Relaxed crystal structures

CeSF (P4/nmm), relaxed in r2SCAN:
{"group": "P4/nmm", "origin": 2, "cell": {"a": 3.993, "c": 6.96}, "sites": [["Ce", "2c", 0.25, 0.25, 0.2303], ["S", "2c", 0.25, 0.25, 0.6501], ["F", "2a", 0.75, 0.25, 0]]}

YSF (P-3m1), relaxed in r2SCAN:
{"group": "P-3m1", "cell": {"a": 4.002, "c": 16.88}, "sites": [["Y", "1a", 0, 0, 0], ["Y", "1b", 0, 0, 0.5], ["Y", "2d", "1/3", "2/3", 0.2503], ["S", "2d", "1/3", "2/3", 0.0868], ["S", "2d", "1/3", "2/3", 0.4135], ["F", "2c", 0, 0, 0.2707], ["F", "2d", "1/3", "2/3", 0.7698]]}

LuSF (P-3m1), relaxed in r2SCAN:
{"group": "P-3m1", "cell": {"a": 3.917, "c": 16.541}, "sites": [["Lu", "1a", 0, 0, 0], ["Lu", "1b", 0, 0, 0.5], ["Lu", "2d", "1/3", "2/3", 0.2502], ["S", "2d", "1/3", "2/3", 0.0868], ["S", "2d", "1/3", "2/3", 0.4134], ["F", "2c", 0, 0, 0.2714], ["F", "2d", "1/3", "2/3", 0.7711]]}

YSF (R-3m), relaxed in r2SCAN:
{"group": "R-3m", "cell": {"a": 4.005, "c": 25.283}, "sites": [["Y", "3a", 0, 0, 0], ["Y", "3b", 0, 0, 0.5], ["S", "6c", 0, 0, 0.391], ["F", "6c", 0, 0, 0.1531]]}

LuSF (I4/m), relaxed in r2SCAN:
{"group": "I4/m", "cell": {"a": 11.134, "c": 3.856}, "sites": [["Lu", "8h", 0.3215, 0.1172, 0], ["S", "8h", 0.1144, 0.2195, 0], ["F", "8h", 0.5224, 0.123, 0]]}

ScSF (I4/m), relaxed in r2SCAN:
{"group": "I4/m", "cell": {"a": 10.847, "c": 3.627}, "sites": [["Sc", "8h", 0.3278, 0.1289, 0], ["S", "8h", 0.1168, 0.2094, 0], ["F", "8h", 0.5274, 0.128, 0]]}

ThSF2 (P21/m), relaxed in r2SCAN:
{"group": "P2_1/m", "cell": {"a": 6.554, "b": 3.986, "c": 6.999, "beta": 127.9}, "sites": [["Th", "2e", 0.3576, 0.25, 0.671], ["S", "2e", 0.2991, 0.25, 0.2436], ["F", "2e", 0.659, 0.25, 0.1097], ["F", "2e", 0.9299, 0.25, 0.5654]]}

BiSF (I4/m), relaxed in r2SCAN:
{"group": "I4/m", "cell": {"a": 12.613, "c": 3.942}, "sites": [["Bi", "8h", 0.338, 0.1392, 0], ["S", "8h", 0.1239, 0.2242, 0], ["F", "8h", 0.5166, 0.1252, 0]]}

Ce2SnS5 (Pbam), relaxed in r2SCAN:
{"group": "Pbam", "cell": {"a": 11.454, "b": 7.873, "c": 3.94}, "sites": [["Ce", "4h", 0.3273, 0.0473, 0.5], ["Sn", "2a", 0, 0, 0], ["S", "2c", 0, 0.5, 0], ["S", "4g", 0.3034, 0.3364, 0], ["S", "4h", 0.0847, 0.177, 0.5]]}
